Relaxed structures: Al0.1875Ga0.8125P/In0.0625Al0.9375P on Al0.1875Ga0.8125P(001)

Each layer is strained to the substrate's lattice, and an alloy is one quasirandom cell.

Bulk In0.0625Al0.9375P, strained in its (001) plane (In0.0625Al0.9375P), relaxed in r2SCAN+rVV10:
{"group": "P-4m2", "cell": {"a": 7.693, "c": 11.073}, "sites": [["Al", "1b", 0.5, 0.5, 0], ["Al", "1c", 0.5, 0.5, 0.5], ["Al", "1d", 0, 0, 0.5], ["Al", "2g", 0, 0.5, 0.4998], ["Al", "2g", 0, 0.5, 0.9997], ["Al", "8l", 0.2517, 0.2523, 0.2522], ["In", "1a", 0, 0, 0], ["P", "4j", 0, 0.2501, 0.3751], ["P", "4j", 0, 0.2626, 0.8671], ["P", "4k", 0.2498, 0.5, 0.1249], ["P", "4k", 0.2514, 0.5, 0.623]]}

A superlattice of the two layers (26 Al, 20 Ga, 2 In and 48 P atoms), relaxed in r2SCAN:
96
Lattice="7.6933 0 0 0 7.6933 0 0 0 32.9382" pbc="T T T"
Al 0 0 0.655
Ga 3.847 0 0.668
Ga 0 3.847 0.669
Ga 3.847 3.847 0.702
P 1.921 0 2.025
P 5.772 0 2.025
P 1.917 3.847 2.041
P 5.776 3.847 2.041
Ga 1.924 1.92 3.392
Ga 5.769 1.92 3.391
Ga 1.924 5.773 3.392
Ga 5.769 5.773 3.392
P 0 1.922 4.753
P 3.847 1.923 4.753
P 0 5.772 4.753
P 3.847 5.77 4.753
Al 0 0 6.109
Ga 3.847 0 6.115
Al 0 3.847 6.11
Ga 3.847 3.847 6.116
P 1.921 0 7.471
P 5.773 0 7.471
P 1.923 3.847 7.475
P 5.771 3.847 7.475
Ga 1.924 1.921 8.834
Ga 5.77 1.922 8.834
Ga 1.924 5.772 8.834
Ga 5.77 5.772 8.834
P 0 1.92 10.2
P 3.847 1.914 10.188
P 0 5.774 10.2
P 3.847 5.779 10.188
Ga 3.847 3.847 11.522
Al 0 0 11.57
Ga 3.847 0 11.562
Ga 0 3.847 11.556
P 1.927 0 12.932
P 5.766 0 12.932
P 1.945 3.847 12.893
P 5.749 3.847 12.893
Ga 1.946 1.942 14.273
Ga 5.747 1.942 14.273
Ga 1.946 5.752 14.273
Ga 5.747 5.752 14.273
P 0 2.02 15.584
P 0 5.673 15.584
P 3.847 1.926 15.679
P 3.847 5.768 15.679
In 0 0 17.047
Al 0 3.847 17.045
Al 3.847 0 17.054
Al 3.847 3.847 17.055
P 1.921 3.847 18.431
P 5.773 3.847 18.431
P 2.02 0 18.519
P 5.674 0 18.519
Al 1.936 1.941 19.836
Al 5.757 1.941 19.836
Al 1.936 5.753 19.836
Al 5.757 5.753 19.836
P 0 1.924 21.195
P 3.847 1.935 21.216
P 0 5.769 21.195
P 3.847 5.759 21.216
Al 0 0 22.573
Al 3.847 0 22.575
Al 0 3.847 22.572
Al 3.847 3.847 22.575
P 1.934 3.847 23.933
P 5.76 3.847 23.933
P 1.924 0 23.952
P 5.769 0 23.952
Al 1.94 1.935 25.311
Al 5.753 1.935 25.311
Al 1.94 5.758 25.311
Al 5.753 5.758 25.311
P 0 2.018 26.63
P 0 5.676 26.63
P 3.847 1.92 26.716
P 3.847 5.773 26.716
In 0 0 28.106
Al 3.847 0 28.102
Al 0 3.847 28.092
Al 3.847 3.847 28.091
P 1.925 3.847 29.471
P 5.769 3.847 29.471
P 2.025 0 29.573
P 5.669 0 29.573
Al 1.94 1.947 30.883
Al 5.753 1.947 30.883
Al 1.94 5.746 30.883
Al 5.753 5.746 30.883
P 0 1.928 32.228
P 0 5.766 32.228
P 3.847 1.945 32.264
P 3.847 5.748 32.264
